Relaxed crystal structures

Zn4Ni3O8 (I4/mmm), relaxed in r2SCAN+U:
{"group": "I4/mmm", "cell": {"a": 5.942, "c": 8.429}, "sites": [["Ni", "2a", 0, 0, 0], ["Ni", "4c", 0, 0.5, 0], ["Zn", "8f", 0.25, 0.25, 0.25], ["O", "4e", 0, 0, 0.223], ["O", "8h", 0.2237, 0.2237, 0], ["O", "4d", 0, 0.5, 0.25]]}
